Relaxed structures: F-43m ZnTe(100) on P3121 BaZnO2(01-12)

4 cells of ZnTe(100) on 1 of BaZnO2(01-12), with [010] along [2-1-10]; the film is strained by +0.0% and −3.7% in the plane and +2.2% along its normal. The learned potential PET-MAD placed the film on the substrate, for up to three pairs of terminations. DFT then relaxed up to 6 Å on each side of the interface, with the rest of the substrate held and the rest of the film rigid, and the same atoms of each slab alone.

The interface (21 Ba, 42 O, 24 Te and 45 Zn atoms), relaxed in r2SCAN+rVV10:
132
Lattice="5.8628 0 0 0 12.1664 0 0 0 50.4" pbc="T T F"
O 5.494 4.646 6.86
O 2.184 8.601 7.181
Ba 0.951 2.705 7.647
Ba 0.938 6.504 7.758
O 4.271 2.102 7.949
Zn 3.776 8.876 7.94
Zn 4.161 4.153 8.026
Ba 0.9 10.531 7.989
O 4.136 10.837 8.143
Zn 3.622 0.426 8.173
O 2.493 4.559 8.846
O 5.131 8.227 9.027
O 1.939 0.644 9.23
O 5.36 4.191 9.866
Zn 1.229 4.691 10.422
Zn 0.51 8.388 10.63
O 1.283 10.137 10.561
Ba 3.809 2.365 10.666
Ba 3.975 6.27 10.654
O 1.332 6.688 10.766
Ba 3.903 10.457 10.787
Zn 1.193 12.135 10.86
O 5.353 0.359 11.628
O 2.119 3.97 11.965
O 5.044 8.648 12.163
O 2.423 0.03 12.497
Zn 4.147 0.458 13.219
O 4.259 5.894 13.313
Zn 3.432 4.169 13.446
Ba 1.014 6.25 13.412
Ba 0.904 10.252 13.446
Ba 1.014 2.089 13.481
O 4.259 2.444 13.58
Zn 4.147 7.881 13.674
O 2.423 8.308 14.396
O 5.044 11.857 14.73
O 2.112 4.41 14.959
O 5.354 7.959 15.293
Zn 1.215 8.387 16.016
O 1.328 1.656 16.109
Ba 3.945 2.012 16.208
Ba 3.836 6.015 16.243
Zn 0.501 12.098 16.243
Ba 3.945 10.017 16.278
O 1.328 10.373 16.377
Zn 1.215 3.643 16.47
O 5.354 4.071 17.192
O 2.112 7.619 17.527
O 5.044 0.172 17.756
O 2.423 3.721 18.09
Zn 4.147 4.149 18.812
O 4.259 9.585 18.906
Ba 0.904 1.777 19.04
Zn 3.432 7.86 19.04
Ba 1.014 9.941 19.005
Ba 1.014 5.78 19.074
O 4.259 6.135 19.173
Zn 4.147 11.572 19.267
O 2.423 11.999 19.989
O 5.044 3.382 20.323
O 2.095 8.062 20.515
O 5.368 11.678 20.854
Ba 3.91 1.564 21.709
O 1.344 5.34 21.697
Zn 1.192 12.072 21.663
Zn 0.531 3.636 21.847
Ba 3.95 5.717 21.792
Ba 3.772 9.722 21.772
O 1.302 1.894 21.972
Zn 1.189 7.338 22.062
O 5.273 7.791 22.556
O 1.957 11.398 23.308
O 5.163 3.876 23.428
O 2.374 7.49 23.651
Zn 4.134 7.93 24.235
O 4.179 1.211 24.302
O 4.345 9.927 24.405
Zn 3.64 11.612 24.417
Ba 0.909 1.431 24.594
Zn 3.941 3.161 24.59
Ba 0.993 5.49 24.797
Ba 1.004 9.39 24.91
O 2.362 3.379 25.509
O 5.267 7.255 25.588
Zn 3.132 2.628 27.128
Zn 4.349 7.802 27.132
Te 5.316 3.78 27.741
Te 2.136 0.405 27.792
Te 2.217 6.664 27.893
Te 5.375 9.938 28.019
Zn 0.755 2.117 29.358
Zn 3.764 5.189 29.437
Zn 0.871 8.264 29.503
Zn 3.733 11.299 29.488
Te 2.277 3.631 30.946
Te 5.218 0.651 31.001
Te 5.231 6.702 31.001
Te 2.32 9.765 31.047
Zn 3.764 2.148 32.551
Zn 0.832 5.189 32.551
Zn 3.764 8.231 32.551
Zn 0.832 11.273 32.551
Te 2.298 0.627 34.105
Te 5.229 3.669 34.105
Te 2.298 6.71 34.105
Te 5.229 9.752 34.105
Zn 0.832 2.148 35.66
Zn 3.764 5.189 35.66
Zn 0.832 8.231 35.66
Zn 3.764 11.273 35.66
Te 5.229 0.627 37.214
Te 2.298 3.669 37.214
Te 5.229 6.71 37.214
Te 2.298 9.752 37.214
Zn 3.764 2.148 38.769
Zn 0.832 5.189 38.769
Zn 3.764 8.231 38.769
Zn 0.832 11.273 38.769
Te 2.285 0.617 40.323
Te 5.242 3.679 40.323
Te 2.285 6.7 40.323
Te 5.242 9.762 40.323
Zn 0.833 2.148 41.895
Zn 3.763 5.189 41.892
Zn 0.833 8.231 41.895
Zn 3.763 11.272 41.892
Te 5.002 0.849 43.511
Te 2.519 3.455 43.516
Te 5.002 6.932 43.511
Te 2.519 9.538 43.516
Zn 0.827 5.191 43.558
Zn 0.827 11.275 43.558

The strained slab of F-43m ZnTe(100) alone (24 Te and 24 Zn atoms), relaxed in r2SCAN+rVV10:
48
Lattice="5.8628 0 0 0 12.1664 0 0 0 28.8" pbc="T T F"
Zn 3.759 2.157 6.5
Zn 3.76 8.239 6.5
Te 2.072 0.416 6.551
Te 5.453 3.89 6.552
Te 2.072 6.499 6.552
Te 5.453 9.973 6.55
Zn 0.826 2.15 8.173
Zn 3.76 5.192 8.168
Zn 0.827 8.236 8.172
Zn 3.76 11.275 8.167
Te 5.213 0.638 9.741
Te 2.309 3.661 9.742
Te 5.215 6.722 9.742
Te 2.309 9.745 9.741
Zn 3.762 2.151 11.293
Zn 0.831 5.193 11.293
Zn 3.762 8.235 11.293
Zn 0.831 11.276 11.293
Te 2.297 0.631 12.848
Te 5.228 3.672 12.848
Te 2.297 6.714 12.848
Te 5.228 9.755 12.848
Zn 0.831 2.151 14.402
Zn 3.762 5.193 14.402
Zn 0.831 8.235 14.402
Zn 3.762 11.276 14.402
Te 5.228 0.631 15.956
Te 2.297 3.672 15.956
Te 5.228 6.714 15.956
Te 2.297 9.755 15.956
Zn 3.762 2.151 17.511
Zn 0.831 5.193 17.511
Zn 3.762 8.235 17.511
Zn 0.831 11.276 17.511
Te 2.284 0.621 19.065
Te 5.241 3.682 19.065
Te 2.284 6.704 19.065
Te 5.241 9.765 19.065
Zn 0.832 2.151 20.637
Zn 3.762 5.192 20.634
Zn 0.832 8.234 20.637
Zn 3.762 11.275 20.634
Te 5 0.852 22.253
Te 2.518 3.458 22.258
Zn 0.826 5.195 22.3
Te 5 6.936 22.253
Te 2.518 9.541 22.258
Zn 0.826 11.278 22.3

The interface (21 Ba, 42 O, 24 Te and 45 Zn atoms), relaxed in r2SCAN+rVV10:
132
Lattice="5.8628 0 0 0 12.1664 0 0 0 53.76" pbc="T T F"
O 5.494 4.646 7.4
O 2.184 8.601 7.721
Ba 0.951 2.705 8.187
Ba 0.938 6.504 8.298
O 4.271 2.102 8.488
Zn 3.776 8.876 8.48
Ba 0.9 10.531 8.529
Zn 4.161 4.153 8.565
Zn 3.622 0.426 8.713
O 4.136 10.837 8.683
O 2.493 4.559 9.386
O 5.131 8.227 9.567
O 1.939 0.644 9.77
O 5.36 4.191 10.406
Zn 1.229 4.691 10.962
O 1.283 10.137 11.101
Ba 3.809 2.365 11.206
Ba 3.975 6.27 11.194
Zn 0.51 8.388 11.169
O 1.332 6.688 11.306
Ba 3.903 10.457 11.326
Zn 1.193 12.135 11.4
O 5.353 0.359 12.168
O 2.119 3.97 12.504
O 5.044 8.648 12.702
O 2.423 0.03 13.037
Zn 4.147 0.458 13.759
O 4.259 5.894 13.852
Ba 1.014 2.089 14.021
Zn 3.432 4.169 13.986
Ba 1.014 6.25 13.951
Ba 0.904 10.252 13.986
O 4.259 2.444 14.12
Zn 4.147 7.881 14.213
O 2.423 8.308 14.936
O 5.044 11.857 15.27
O 2.112 4.41 15.499
O 5.354 7.959 15.833
O 1.328 1.656 16.649
Zn 1.215 8.387 16.556
Ba 3.945 2.012 16.748
Ba 3.836 6.015 16.783
Ba 3.945 10.017 16.818
Zn 0.501 12.098 16.783
O 1.328 10.373 16.916
Zn 1.215 3.643 17.01
O 5.354 4.071 17.732
O 2.112 7.619 18.067
O 5.044 0.172 18.295
O 2.423 3.721 18.63
Zn 4.147 4.149 19.352
O 4.259 9.585 19.446
Ba 1.014 9.941 19.544
Ba 0.904 1.777 19.579
Ba 1.014 5.78 19.614
Zn 3.432 7.86 19.579
O 4.259 6.135 19.713
Zn 4.147 11.572 19.806
O 2.423 11.999 20.529
O 5.044 3.382 20.863
O 2.122 8.188 21.108
O 5.375 11.572 21.429
O 1.361 5.447 22.124
Zn 1.247 11.995 22.146
Ba 3.988 1.59 22.232
Ba 3.976 9.58 22.332
O 1.19 1.79 22.367
Ba 4.076 5.514 22.44
Zn 0.967 3.666 22.602
Zn 1.337 7.345 22.605
O 5.552 7.608 23.546
O 2.12 11.41 23.796
O 2.475 3.689 24.148
O 5.51 3.878 24.129
O 2.603 7.509 24.275
O 4.355 1.236 24.942
Ba 1.105 1.609 24.921
O 4.546 9.953 24.909
Zn 3.769 11.629 24.921
Zn 4.026 3.152 25.024
Zn 4.286 7.973 25.061
Ba 1.081 5.63 25.23
Ba 1.127 9.454 25.227
O 5.402 7.57 26.638
Te 3.649 4.423 27.492
Te 2.715 11.731 27.586
Zn 4.54 6.797 28.041
Zn 4.374 0.277 29.331
Zn 2.134 9.992 29.335
Zn 2.153 3.942 29.444
Te 3.371 8.004 30.334
Te 0.256 5.272 30.479
Te 0.254 11.133 30.703
Te 3.295 2.076 30.814
Zn 1.816 6.598 32.081
Zn 4.642 9.514 32.144
Zn 1.773 0.504 32.214
Zn 4.889 3.688 32.159
Te 0.35 2.042 33.702
Te 3.281 5.083 33.702
Te 0.35 8.125 33.702
Te 3.281 11.166 33.702
Zn 4.747 0.521 35.256
Zn 1.816 3.562 35.256
Zn 4.747 6.604 35.256
Zn 1.816 9.646 35.256
Te 3.281 2.042 36.81
Te 0.35 5.083 36.81
Te 3.281 8.125 36.81
Te 0.35 11.166 36.81
Zn 1.816 0.521 38.365
Zn 4.747 3.562 38.365
Zn 1.816 6.604 38.365
Zn 4.747 9.646 38.365
Te 0.35 2.042 39.919
Te 3.281 5.083 39.919
Te 0.35 8.125 39.919
Te 3.281 11.166 39.919
Zn 4.741 0.498 41.466
Zn 1.82 3.588 41.468
Zn 4.741 6.581 41.466
Zn 1.82 9.671 41.468
Te 3.279 2.041 43.009
Te 3.279 8.124 43.009
Te 0.347 5.083 43.059
Te 0.347 11.166 43.059
Zn 1.425 0.922 44.473
Zn 5.133 3.161 44.472
Zn 1.425 7.006 44.473
Zn 5.133 9.244 44.472
Te 0.344 2.039 46.415
Te 0.344 8.122 46.415

The strained slab of F-43m ZnTe(100) alone (24 Te and 24 Zn atoms), relaxed in r2SCAN+rVV10:
48
Lattice="5.8628 0 0 0 12.1664 0 0 0 33.6" pbc="T T F"
Te 3.255 5.116 7.199
Te 3.254 11.2 7.196
Zn 4.335 0.148 9.137
Zn 2.183 3.995 9.14
Zn 4.335 6.231 9.14
Zn 2.182 10.08 9.139
Te 3.258 2.069 10.555
Te 0.326 5.112 10.603
Te 3.257 8.155 10.556
Te 0.327 11.198 10.601
Zn 1.787 0.573 12.145
Zn 4.731 3.565 12.143
Zn 1.786 6.656 12.145
Zn 4.732 9.65 12.143
Te 0.329 2.071 13.69
Te 3.26 5.112 13.69
Te 0.329 8.154 13.69
Te 3.26 11.196 13.69
Zn 4.726 0.55 15.245
Zn 1.794 3.592 15.245
Zn 4.726 6.633 15.245
Zn 1.794 9.675 15.245
Te 3.26 2.071 16.799
Te 0.329 5.112 16.799
Te 3.26 8.154 16.799
Te 0.329 11.196 16.799
Zn 1.794 0.55 18.354
Zn 4.726 3.592 18.354
Zn 1.794 6.633 18.354
Zn 4.726 9.675 18.354
Te 0.329 2.071 19.908
Te 3.26 5.112 19.908
Te 0.329 8.154 19.908
Te 3.26 11.196 19.908
Zn 4.72 0.527 21.455
Zn 1.799 3.617 21.456
Zn 4.72 6.611 21.455
Zn 1.799 9.7 21.456
Te 3.258 2.07 22.998
Te 0.326 5.112 23.048
Te 3.258 8.154 22.998
Te 0.326 11.195 23.048
Zn 1.404 0.952 24.462
Zn 5.112 3.19 24.461
Zn 1.404 7.035 24.462
Zn 5.112 9.273 24.461
Te 0.323 2.068 26.404
Te 0.323 8.152 26.404
